Relaxed structures from a DFT study of interstitial H next to interstitial H in CdTe (F-43m)

They can include metastable forms and reference structures, such as a clean host or a free molecule. Learned potentials proposed many of the starting structures, and made any amorphous part.

A periodic cell (Cd128H2Te128), relaxed in HSE06:
258
Lattice="-13.1276 13.1276 13.1276 13.1276 -13.1276 13.1276 13.1276 13.1276 -13.1276" pbc="T T T"
Cd 13.128 9.847 -9.847
Cd 9.846 13.13 -9.846
Te 8.207 8.205 -8.207
Te 14.768 8.205 -8.206
Te 11.488 11.488 -8.207
Te 8.205 14.771 -8.205
Cd 9.849 9.845 -6.568
Cd 6.565 13.128 -6.566
Cd 6.56 19.691 -6.561
Te 8.204 4.923 -4.923
Te 14.768 4.922 -4.924
Te 4.926 8.205 -4.928
Te 11.488 8.205 -4.926
Te 18.047 8.205 -4.925
Te 8.21 11.489 -4.929
Te 4.92 21.332 -4.92
Cd 6.561 3.286 -3.28
Cd 13.128 3.284 -3.28
Cd 19.688 3.281 -3.283
Cd 9.848 6.564 -3.285
Cd 16.408 6.564 -3.283
Cd 6.574 9.841 -3.293
Cd 13.128 9.846 -3.284
Cd 9.848 13.128 -3.283
Cd 6.563 16.41 -3.282
Cd 3.28 19.69 -3.28
Te 4.944 11.505 -1.662
Te 1.641 1.644 -1.64
Te 8.203 1.643 -1.641
Te 14.768 1.642 -1.639
Te 4.923 4.929 -1.642
Te 11.487 4.924 -1.641
Te 18.048 4.922 -1.642
Te 8.209 8.205 -1.645
Te 14.768 8.205 -1.642
Te 11.488 11.487 -1.642
Te 1.639 14.766 -1.64
Te 8.209 14.772 -1.643
Te 4.921 18.049 -1.64
Te 1.64 21.332 -1.639
Cd -0.001 0.003 0
Cd 6.563 0.002 0
Cd 13.128 -0.001 0
Cd 19.689 -0.002 0.001
Cd 3.281 3.289 0
Cd 9.848 3.28 -0.001
Cd 16.408 3.283 0.001
Cd 22.963 3.274 0.004
Cd 6.572 6.565 0.001
Cd 13.127 6.565 0
Cd 19.689 6.563 -0.002
Cd 9.847 9.847 -0.002
Cd 3.319 9.862 -0.037
Cd 0 13.12 0.001
Cd 6.573 13.135 0.004
Cd 3.281 16.406 0
Cd 0.001 19.69 0.002
Cd 6.561 19.69 0.001
Te 1.64 -1.638 1.641
Te 8.203 -1.64 1.641
Te 14.768 -1.642 1.641
Te 21.333 -1.64 1.641
Te -1.641 1.644 1.642
Te 4.922 1.644 1.64
Te 11.488 1.64 1.641
Te 18.048 1.64 1.641
Te 1.64 4.927 1.641
Te 8.21 4.92 1.641
Te 14.768 4.924 1.641
Te 21.326 4.92 1.641
H 1.639 7.831 1.639
Te 4.941 8.205 1.641
Te 11.486 8.205 1.641
H 1.643 8.578 1.645
Te 1.64 11.482 1.641
Te 8.21 11.489 1.641
Te -1.641 14.766 1.64
Te 4.921 14.766 1.642
Te 1.64 18.047 1.641
Te 8.203 18.049 1.641
Te -1.64 21.332 1.641
Cd 6.561 -3.281 3.281
Cd 13.127 -3.283 3.282
Cd 19.692 -3.282 3.281
Cd 3.281 0.003 3.282
Cd 9.847 -0.002 3.281
Cd 16.408 -0.001 3.281
Cd -0.001 3.289 3.282
Cd 6.573 3.274 3.278
Cd 13.127 3.283 3.281
Cd 19.688 3.28 3.283
Cd 3.319 6.548 3.32
Cd 9.847 6.563 3.284
Cd 16.409 6.565 3.282
Cd 6.572 9.845 3.281
Cd 13.127 9.844 3.282
Cd -0.038 9.861 3.32
Cd 3.281 13.12 3.282
Cd 9.848 13.129 3.283
Cd -0.001 16.406 3.282
Cd 6.562 16.408 3.282
Cd -3.281 19.69 3.281
Cd 3.28 19.69 3.281
Te 8.201 -4.923 4.92
Te 14.768 -4.923 4.923
Te 4.921 -1.639 4.922
Te 11.486 -1.642 4.922
Te 18.051 -1.64 4.921
Te 1.639 1.644 4.922
Te 8.209 1.637 4.925
Te 14.768 1.642 4.921
Te -1.642 4.929 4.924
Te 4.943 4.905 4.944
Te 11.488 4.922 4.924
Te 18.049 4.924 4.923
Te -4.929 8.205 4.927
Te 1.64 8.205 4.942
Te 8.21 8.205 4.927
Te 14.768 8.205 4.924
Te -1.663 11.505 4.945
Te 4.923 11.481 4.924
Te 11.487 11.485 4.923
Te 1.641 14.766 4.922
Te 8.203 14.767 4.923
Te -1.641 18.049 4.922
Te 4.92 18.049 4.921
Cd 3.28 -3.281 6.562
Cd 9.842 -3.282 6.561
Cd 16.411 -3.281 6.562
Cd -0.001 0.002 6.563
Cd 6.564 -0.001 6.564
Cd 13.126 0.002 6.561
Cd -3.281 3.286 6.562
Cd 3.277 3.274 6.574
Cd 9.848 3.281 6.565
Cd 16.408 3.284 6.562
Cd 0 6.565 6.573
Cd 6.574 6.568 6.575
Cd 13.128 6.564 6.565
Cd -3.294 9.842 6.575
Cd 3.281 9.845 6.573
Cd 9.849 9.846 6.567
Cd -6.567 13.129 6.565
Cd 0.003 13.135 6.574
Cd 6.561 13.124 6.562
Cd -3.283 16.411 6.564
Cd 3.281 16.407 6.563
Cd 9.844 16.409 6.561
Cd -6.561 19.691 6.561
Cd 0.001 19.69 6.562
Cd 6.559 19.692 6.56
Te 11.482 -4.923 8.199
Te 1.64 -1.64 8.203
Te 8.204 -1.642 8.205
Te 14.768 -1.639 8.199
Te -1.641 1.643 8.204
Te 4.924 1.637 8.209
Te 11.487 1.639 8.206
Te 18.052 1.645 8.2
Te -4.924 4.923 8.205
Te 1.64 4.92 8.211
Te 8.21 4.921 8.211
Te 14.768 4.922 8.206
Te -1.645 8.205 8.21
Te 4.926 8.205 8.21
Te 11.489 8.205 8.208
Te -4.93 11.489 8.211
Te 1.64 11.489 8.21
Te 8.204 11.486 8.205
Te -8.206 14.771 8.206
Te -1.644 14.772 8.21
Te 4.922 14.767 8.204
Te 11.484 14.765 8.2
Te 8.198 18.048 8.199
Cd 9.834 -6.559 9.835
Cd 16.408 -6.563 9.837
Cd 6.56 -3.282 9.843
Cd 13.128 -3.283 9.837
Cd 3.28 -0.002 9.848
Cd 9.847 -0.004 9.848
Cd 16.405 0.008 9.836
Cd -0.002 3.28 9.849
Cd 6.565 3.281 9.848
Cd 13.127 3.28 9.846
Cd -3.286 6.564 9.849
Cd 3.283 6.563 9.848
Cd -0.002 9.847 9.848
Cd 6.566 9.846 9.849
Cd 13.128 9.847 9.848
Cd -9.847 13.13 9.847
Cd -3.284 13.129 9.848
Cd 3.282 13.129 9.849
Cd 9.845 13.127 9.846
Cd 9.85 6.564 9.85
Cd -6.569 9.846 9.85
Te 11.464 -8.223 11.465
Te 8.199 -4.923 11.483
Te 14.768 -4.923 11.468
Te 4.921 -1.642 11.487
Te 11.485 -1.647 11.486
Te 1.641 1.64 11.489
Te 8.206 1.639 11.487
Te -1.641 4.924 11.488
Te 4.924 4.922 11.489
Te 11.488 4.921 11.489
Te -4.926 8.205 11.489
Te 1.64 8.205 11.487
Te 8.207 8.205 11.489
Te -8.208 11.489 11.489
Te -1.643 11.487 11.489
Te 4.922 11.485 11.488
Te 11.487 11.488 11.488
Te 8.2 14.765 11.485
Cd 13.089 -6.58 13.09
Cd 3.281 -3.283 13.128
Cd 9.837 -3.283 13.129
Cd 0 -0.001 13.129
Cd 6.56 0.002 13.127
Cd -3.281 3.284 13.129
Cd 3.281 3.283 13.128
Cd 9.846 3.28 13.128
Cd -0.001 6.565 13.128
Cd 6.565 6.564 13.128
Cd -9.848 9.847 13.129
Cd -3.284 9.846 13.129
Cd 3.281 9.844 13.128
Cd 9.847 9.847 13.129
Te 4.922 -4.923 14.769
Te 11.467 -4.923 14.769
Te 1.64 -1.642 14.769
Te 8.199 -1.638 14.769
Te -1.64 1.642 14.768
Te 4.921 1.642 14.769
Te 1.64 4.924 14.769
Te 8.205 4.922 14.768
Te -8.207 8.205 14.769
Te -1.643 8.205 14.769
Te 4.923 8.205 14.769
Cd 9.836 -6.563 16.409
Cd 6.561 -3.281 16.411
Cd 3.281 -0.001 16.409
Cd 9.835 0.008 16.406
Cd 0 3.283 16.409
Cd 6.561 3.284 16.408
Cd -3.284 6.564 16.409
Cd 3.281 6.565 16.409
Te 1.64 1.64 18.049
Te -1.643 4.922 18.049
Te 4.922 4.924 18.049
Te 4.92 -1.64 18.052
Te 8.2 1.645 18.053
Cd 3.28 -3.282 19.693
Cd 0.001 -0.002 19.689
Cd 3.283 3.28 19.688
Cd -0.002 6.563 19.689
Te 1.641 -1.64 21.334
Te 1.64 4.92 21.327
Cd 0.003 3.275 22.964

A periodic cell (Cd128H2Te128), relaxed in DD-r2SCAN (13.3% exact exchange):
258
Lattice="-13.0834 13.0834 13.0834 13.0834 -13.0834 13.0834 13.0834 13.0834 -13.0834" pbc="T T T"
Cd 13.084 9.814 -9.814
Cd 9.812 13.085 -9.812
Te 8.179 8.177 -8.179
Te 14.718 8.177 -8.179
Te 11.45 11.45 -8.179
Te 8.178 14.721 -8.177
Cd 9.816 9.812 -6.546
Cd 6.542 13.084 -6.544
Cd 6.538 19.624 -6.538
Te 8.177 4.907 -4.906
Te 14.718 4.905 -4.907
Te 4.91 8.178 -4.912
Te 11.45 8.177 -4.909
Te 17.986 8.177 -4.909
Te 8.182 11.45 -4.912
Te 4.908 14.722 -4.91
Te 4.903 21.26 -4.903
Cd 6.539 3.274 -3.269
Cd 13.084 3.272 -3.269
Cd 19.623 3.27 -3.272
Cd 9.815 6.541 -3.274
Cd 16.353 6.542 -3.272
Cd 6.551 9.809 -3.281
Cd 13.084 9.812 -3.272
Cd 9.814 13.084 -3.272
Cd 6.541 16.355 -3.271
Cd 3.269 19.624 -3.268
Te 4.925 11.465 -1.655
Te 1.636 1.638 -1.635
Te 8.175 1.637 -1.635
Te 14.718 1.636 -1.634
Te 4.907 4.912 -1.636
Te 11.448 4.907 -1.635
Te 17.987 4.906 -1.637
Te 8.182 8.177 -1.639
Te 14.718 8.177 -1.636
Te 11.449 11.449 -1.637
Te 1.634 14.717 -1.635
Te 8.181 14.722 -1.637
Te 4.905 17.988 -1.634
Te 1.635 21.26 -1.633
Cd 0 0.003 0
Cd 6.541 0.002 0
Cd 13.084 -0.001 0.001
Cd 19.623 -0.002 0.001
Cd 3.272 3.276 -0.001
Cd 9.815 3.269 -0.001
Cd 16.353 3.272 0.001
Cd 22.886 3.264 0.004
Cd 6.551 6.542 0
Cd 13.083 6.543 0
Cd 19.623 6.541 -0.001
Cd 3.304 9.826 -0.034
Cd 9.814 9.813 -0.002
Cd -0.001 13.078 -0.001
Cd 6.55 13.09 0.004
Cd 3.271 16.351 0
Cd 0.001 19.624 0.002
Cd 6.539 19.624 0.002
Te 1.635 -1.632 1.636
Te 8.176 -1.635 1.636
Te 14.718 -1.637 1.636
Te 21.261 -1.634 1.636
Te -1.636 1.638 1.637
Te 4.906 1.638 1.635
Te 11.449 1.634 1.636
Te 17.987 1.635 1.636
Te 1.635 4.906 1.636
Te 8.182 4.903 1.636
Te 14.718 4.908 1.636
Te 21.254 4.903 1.636
H 1.634 7.805 1.636
Te 4.927 8.177 1.636
Te 11.447 8.177 1.636
H 1.637 8.548 1.637
Te 1.635 11.448 1.636
Te 8.182 11.451 1.636
Te -1.636 14.717 1.635
Te 4.906 14.717 1.637
Te 1.635 17.987 1.636
Te -1.634 21.261 1.636
Cd 6.539 -3.27 3.27
Cd 13.083 -3.272 3.271
Cd 19.626 -3.271 3.27
Cd 3.27 0.003 3.271
Cd 9.814 -0.002 3.27
Cd 16.353 -0.001 3.271
Cd -0.001 3.276 3.272
Cd 6.55 3.264 3.268
Cd 13.083 3.272 3.27
Cd 19.621 3.269 3.272
Cd 3.304 6.528 3.305
Cd 9.814 6.541 3.273
Cd 16.353 6.543 3.271
Cd -0.034 9.826 3.306
Cd 6.551 9.812 3.271
Cd 13.083 9.811 3.271
Cd 3.271 13.078 3.272
Cd 9.815 13.085 3.272
Cd 0 16.351 3.271
Cd 6.541 16.353 3.271
Cd -3.269 19.624 3.27
Cd 3.269 19.624 3.27
Te 8.174 -4.906 4.904
Te 14.718 -4.906 4.907
Te 4.905 -1.634 4.906
Te 11.448 -1.637 4.906
Te 17.99 -1.635 4.905
Te 1.634 1.638 4.907
Te 8.181 1.632 4.909
Te 14.718 1.636 4.905
Te -1.637 4.912 4.907
Te 4.926 4.889 4.926
Te 11.449 4.905 4.908
Te 17.988 4.907 4.906
Te -4.912 8.177 4.911
Te 1.635 8.177 4.928
Te 8.182 8.177 4.911
Te 14.718 8.177 4.907
Te 4.907 11.442 4.907
Te 11.448 11.447 4.906
Te -1.656 11.465 4.926
Te 1.636 14.716 4.906
Te 8.175 14.717 4.906
Te -1.635 17.988 4.905
Te 4.904 17.988 4.904
Cd 13.081 -6.542 6.54
Cd 3.269 -3.27 6.54
Cd 9.808 -3.27 6.539
Cd 16.355 -3.27 6.54
Cd 0 0.002 6.542
Cd 6.541 -0.001 6.542
Cd 13.081 0.002 6.539
Cd -3.269 3.274 6.54
Cd 9.814 3.27 6.543
Cd 16.353 3.273 6.54
Cd 13.084 6.541 6.544
Cd 9.816 9.813 6.546
Cd -6.544 13.084 6.543
Cd 6.539 13.08 6.54
Cd -3.272 16.355 6.542
Cd 3.27 16.353 6.542
Cd -6.539 19.625 6.538
Cd 0.001 19.624 6.54
Cd 6.537 19.625 6.538
Cd 3.267 3.264 6.551
Cd 0 6.542 6.552
Cd 6.551 6.545 6.552
Cd -3.282 9.809 6.552
Cd 3.27 9.812 6.552
Cd 0.003 13.09 6.551
Te 11.443 -4.906 8.172
Te 1.635 -1.635 8.176
Te 8.176 -1.636 8.177
Te 14.718 -1.632 8.172
Te -1.636 1.637 8.176
Te 4.908 1.632 8.182
Te 11.447 1.634 8.179
Te -4.907 4.907 8.178
Te 1.635 4.903 8.184
Te 8.182 4.904 8.183
Te 14.718 4.905 8.179
Te -1.64 8.177 8.183
Te 4.91 8.177 8.183
Te 11.45 8.177 8.18
Te -4.913 11.45 8.183
Te 8.177 11.448 8.178
Te 1.635 11.451 8.183
Te -8.178 14.72 8.178
Te -1.638 14.722 8.181
Te 4.906 14.717 8.176
Te 11.446 14.715 8.173
Te 8.171 17.988 8.172
Cd 9.802 -6.538 9.803
Cd 16.354 -6.541 9.803
Cd 6.538 -3.271 9.809
Cd 13.083 -3.271 9.803
Cd 3.269 -0.002 9.815
Cd 9.814 -0.004 9.815
Cd 16.35 0.007 9.804
Cd -0.002 3.269 9.816
Cd 6.542 3.27 9.816
Cd 13.083 3.269 9.813
Cd -3.275 6.541 9.816
Cd 3.272 6.541 9.815
Cd 9.816 6.542 9.817
Cd -6.546 9.812 9.817
Cd -0.002 9.814 9.815
Cd 6.545 9.813 9.817
Cd 13.084 9.814 9.815
Cd -9.813 13.085 9.813
Cd -3.273 13.084 9.815
Cd 3.272 13.086 9.816
Cd 9.812 13.083 9.813
Te 11.428 -8.194 11.428
Te 8.171 -4.907 11.444
Te 14.718 -4.906 11.428
Te 4.905 -1.637 11.449
Te 11.447 -1.641 11.448
Te 8.178 1.633 11.449
Te -1.636 4.908 11.449
Te 1.635 8.177 11.448
Te -1.637 11.449 11.45
Te 4.906 11.447 11.449
Te 11.449 11.45 11.449
Te 8.172 14.715 11.446
Te 1.635 1.634 11.45
Te 4.907 4.906 11.45
Te 11.45 4.904 11.451
Te -4.91 8.177 11.451
Te 8.18 8.177 11.451
Te -8.18 11.45 11.451
Cd 13.049 -6.556 13.05
Cd 3.27 -3.272 13.084
Cd 9.802 -3.271 13.084
Cd 0 -0.001 13.085
Cd 6.538 0.002 13.083
Cd -3.27 3.273 13.085
Cd 3.269 3.272 13.084
Cd 9.812 3.269 13.084
Cd -0.001 6.543 13.084
Cd 6.543 6.542 13.085
Cd -9.814 9.814 13.085
Cd -3.273 9.813 13.084
Cd 3.27 9.811 13.084
Cd 9.814 9.814 13.085
Te 4.906 -4.906 14.719
Te 11.427 -4.906 14.719
Te 1.635 -1.637 14.719
Te 8.171 -1.633 14.719
Te -1.634 1.636 14.719
Te 4.904 1.636 14.719
Te -4.908 4.905 14.719
Te 1.635 4.908 14.719
Te 8.178 4.905 14.719
Te -8.179 8.177 14.719
Te -1.637 8.177 14.719
Te 4.907 8.177 14.719
Cd 9.802 -6.541 16.354
Cd 6.539 -3.27 16.356
Cd 3.27 -0.001 16.354
Cd 9.803 0.007 16.351
Cd 0 3.272 16.354
Cd 6.539 3.273 16.353
Cd -3.273 6.542 16.354
Cd 3.27 6.543 16.354
Te 4.904 -1.635 17.991
Te 1.635 1.634 17.988
Te 8.172 1.639 17.992
Te -1.637 4.906 17.988
Te 4.905 4.907 17.989
Cd 3.269 -3.271 19.627
Cd 0.001 -0.002 19.624
Cd -3.273 3.27 19.623
Cd 3.272 3.269 19.622
Te 1.635 -1.635 21.262
Te 1.635 4.904 21.255
Cd 0.003 3.264 22.887

A periodic cell (Cd128H2Te128), relaxed in r2SCAN:
258
Lattice="-13.1149 13.1149 13.1149 13.1149 -13.1149 13.1149 13.1149 13.1149 -13.1149" pbc="T T T"
Cd 13.116 9.837 -9.837
Cd 9.836 13.117 -9.836
Te 8.199 8.197 -8.199
Te 14.753 8.197 -8.198
Te 11.477 11.477 -8.199
Te 8.197 14.756 -8.197
Cd 9.84 9.836 -6.561
Cd 6.558 13.115 -6.559
Cd 6.553 19.672 -6.554
Te 8.196 4.918 -4.918
Te 14.754 4.917 -4.919
Te 4.922 8.197 -4.924
Te 11.477 8.197 -4.921
Te 18.03 8.197 -4.921
Te 8.202 11.477 -4.923
Te 4.919 14.758 -4.922
Te 4.915 21.311 -4.915
Cd 6.555 3.282 -3.276
Cd 13.115 3.281 -3.277
Cd 19.669 3.278 -3.28
Cd 9.839 6.557 -3.282
Cd 16.392 6.558 -3.28
Cd 6.567 9.832 -3.289
Cd 13.115 9.836 -3.28
Cd 9.838 13.116 -3.279
Cd 6.557 16.394 -3.278
Cd 3.277 19.671 -3.276
Te 4.938 11.493 -1.659
Te 1.64 1.642 -1.639
Te 8.195 1.641 -1.639
Te 14.753 1.64 -1.637
Te 4.918 4.924 -1.64
Te 11.476 4.919 -1.639
Te 18.031 4.918 -1.641
Te 8.202 8.197 -1.643
Te 14.754 8.197 -1.64
Te 11.477 11.476 -1.64
Te 1.638 14.752 -1.639
Te 8.201 14.758 -1.641
Te 4.917 18.031 -1.638
Te 1.639 21.312 -1.637
Cd -0.001 0.003 0
Cd 6.557 0.001 0
Cd 13.115 -0.001 0.001
Cd 19.67 -0.002 0.001
Cd 3.28 3.284 -0.001
Cd 9.839 3.276 -0.001
Cd 16.392 3.28 0.001
Cd 22.941 3.272 0.004
Cd 6.567 6.558 0.001
Cd 13.114 6.559 0
Cd 19.67 6.556 -0.001
Cd 9.838 9.837 -0.001
Cd 3.312 9.85 -0.033
Cd -0.002 13.11 -0.001
Cd 6.566 13.122 0.004
Cd 3.278 16.39 0
Cd 0.001 19.671 0.002
Cd 6.555 19.671 0.002
Te 1.639 -1.636 1.64
Te 8.195 -1.639 1.639
Te 14.754 -1.641 1.639
Te 21.312 -1.638 1.64
Te -1.64 1.642 1.641
Te 4.917 1.641 1.639
Te 11.477 1.638 1.64
Te 18.031 1.638 1.639
Te 1.639 4.917 1.64
Te 8.202 4.915 1.64
Te 14.754 4.92 1.64
Te 21.305 4.915 1.64
H 1.638 7.824 1.638
Te 4.939 8.197 1.64
Te 11.475 8.197 1.64
H 1.64 8.569 1.642
Te 1.639 11.476 1.64
Te 8.202 11.479 1.64
Te -1.64 14.752 1.639
Te 4.917 14.752 1.641
Te 1.639 18.03 1.64
Te -1.638 21.312 1.639
Cd 6.555 -3.278 3.278
Cd 13.114 -3.28 3.279
Cd 19.673 -3.279 3.278
Cd 3.278 0.003 3.279
Cd 9.838 -0.002 3.278
Cd 16.392 -0.001 3.278
Cd -0.002 3.283 3.28
Cd 6.566 3.272 3.275
Cd 13.115 3.28 3.278
Cd 19.668 3.276 3.28
Cd 3.312 6.544 3.313
Cd 9.838 6.556 3.281
Cd 16.393 6.559 3.279
Cd 6.567 9.836 3.279
Cd 13.114 9.835 3.279
Cd -0.034 9.85 3.313
Cd 3.279 13.11 3.281
Cd 9.839 13.117 3.28
Cd -0.001 16.39 3.279
Cd 6.557 16.392 3.279
Cd -3.277 19.671 3.277
Cd 3.277 19.671 3.278
Te 8.193 -4.918 4.916
Te 14.754 -4.918 4.919
Te 4.917 -1.638 4.917
Te 11.475 -1.641 4.917
Te 18.034 -1.639 4.916
Te 1.638 1.641 4.918
Te 8.201 1.636 4.92
Te 14.754 1.64 4.916
Te -1.641 4.924 4.919
Te 4.937 4.901 4.938
Te 11.477 4.917 4.92
Te 18.031 4.919 4.918
Te -4.924 8.197 4.922
Te 1.639 8.197 4.94
Te 8.202 8.196 4.923
Te 14.754 8.197 4.919
Te -1.66 11.493 4.938
Te 4.918 11.469 4.919
Te 11.476 11.474 4.918
Te 1.64 14.752 4.918
Te 8.195 14.752 4.918
Te -1.639 18.031 4.917
Te 4.915 18.031 4.916
Cd 3.277 -3.278 6.555
Cd 9.832 -3.278 6.554
Cd 16.395 -3.278 6.556
Cd -0.001 0.002 6.558
Cd 6.557 -0.001 6.558
Cd 13.113 0.002 6.554
Cd -3.277 3.282 6.556
Cd 3.275 3.272 6.567
Cd 9.838 3.278 6.559
Cd 16.392 3.28 6.556
Cd -0.001 6.558 6.568
Cd 6.567 6.561 6.568
Cd 13.115 6.557 6.559
Cd -3.29 9.832 6.568
Cd 3.278 9.836 6.568
Cd 9.839 9.837 6.562
Cd -6.56 13.116 6.559
Cd 0.003 13.122 6.567
Cd 6.555 13.111 6.556
Cd -3.28 16.394 6.558
Cd 3.278 16.392 6.558
Cd -6.554 19.672 6.554
Cd 0.001 19.671 6.555
Cd 6.553 19.673 6.554
Te 11.471 -4.918 8.191
Te 1.638 -1.639 8.196
Te 8.196 -1.64 8.197
Te 14.754 -1.636 8.191
Te -1.64 1.641 8.196
Te 4.919 1.636 8.201
Te 11.475 1.637 8.198
Te -4.919 4.918 8.197
Te 1.639 4.915 8.203
Te 8.202 4.916 8.203
Te 14.754 4.917 8.198
Te -1.644 8.197 8.203
Te 4.922 8.196 8.203
Te 11.478 8.197 8.2
Te -4.925 11.477 8.203
Te 1.639 11.479 8.203
Te 8.197 11.475 8.197
Te -8.197 14.756 8.198
Te -1.642 14.758 8.201
Te 4.917 14.752 8.196
Te 11.473 14.751 8.193
Te 8.19 18.031 8.191
Cd 9.825 -6.553 9.826
Cd 16.393 -6.557 9.826
Cd 6.553 -3.278 9.833
Cd 13.115 -3.279 9.826
Cd 3.277 -0.002 9.838
Cd 9.838 -0.004 9.838
Cd 16.389 0.007 9.827
Cd -0.002 3.276 9.84
Cd 6.558 3.278 9.839
Cd 13.114 3.277 9.837
Cd -3.283 6.557 9.84
Cd 3.28 6.556 9.838
Cd 9.84 6.558 9.841
Cd -6.562 9.836 9.841
Cd -0.002 9.837 9.838
Cd 6.561 9.837 9.84
Cd 13.116 9.837 9.839
Cd -9.837 13.116 9.837
Cd -3.281 13.116 9.839
Cd 3.279 13.117 9.84
Cd 9.835 13.114 9.836
Te 11.455 -8.214 11.456
Te 8.19 -4.918 11.472
Te 14.754 -4.918 11.454
Te 4.917 -1.641 11.476
Te 11.474 -1.646 11.475
Te 1.639 1.638 11.478
Te 8.198 1.637 11.476
Te -1.64 4.919 11.477
Te 4.919 4.917 11.477
Te 11.477 4.916 11.478
Te -4.922 8.197 11.479
Te 1.639 8.197 11.475
Te 8.199 8.197 11.478
Te -8.199 11.477 11.478
Te -1.641 11.476 11.478
Te 4.917 11.474 11.477
Te 11.476 11.477 11.477
Te 8.192 14.751 11.474
Cd 13.08 -6.572 13.081
Cd 3.278 -3.28 13.115
Cd 9.825 -3.279 13.115
Cd 0 -0.001 13.116
Cd 6.553 0.002 13.114
Cd -3.277 3.281 13.116
Cd 3.277 3.28 13.116
Cd 9.836 3.277 13.115
Cd 0 6.559 13.115
Cd 6.558 6.557 13.116
Cd -9.838 9.837 13.117
Cd -3.281 9.836 13.116
Cd 3.278 9.835 13.115
Cd 9.838 9.837 13.116
Te 4.918 -4.918 14.755
Te 11.453 -4.918 14.754
Te 1.639 -1.641 14.755
Te 8.19 -1.636 14.754
Te -1.638 1.64 14.754
Te 4.916 1.64 14.755
Te -4.92 4.917 14.755
Te 1.639 4.92 14.755
Te 8.197 4.917 14.754
Te -8.199 8.197 14.755
Te -1.641 8.197 14.754
Te 4.919 8.197 14.754
Cd 9.825 -6.557 16.394
Cd 6.555 -3.278 16.395
Cd 3.278 -0.001 16.393
Cd 9.826 0.007 16.39
Cd 0.001 3.28 16.394
Cd 6.555 3.281 16.393
Cd -3.281 6.557 16.393
Cd 3.278 6.559 16.394
Te 4.916 -1.639 18.035
Te 1.639 1.638 18.031
Te 8.192 1.643 18.035
Te -1.641 4.917 18.032
Te 4.917 4.919 18.032
Cd 3.277 -3.279 19.674
Cd 0.001 -0.002 19.671
Cd -3.28 3.278 19.671
Cd 3.28 3.276 19.669
Cd -0.002 6.556 19.671
Te 1.639 -1.639 21.313
Te 1.639 4.915 21.306
Cd 0.003 3.272 22.942
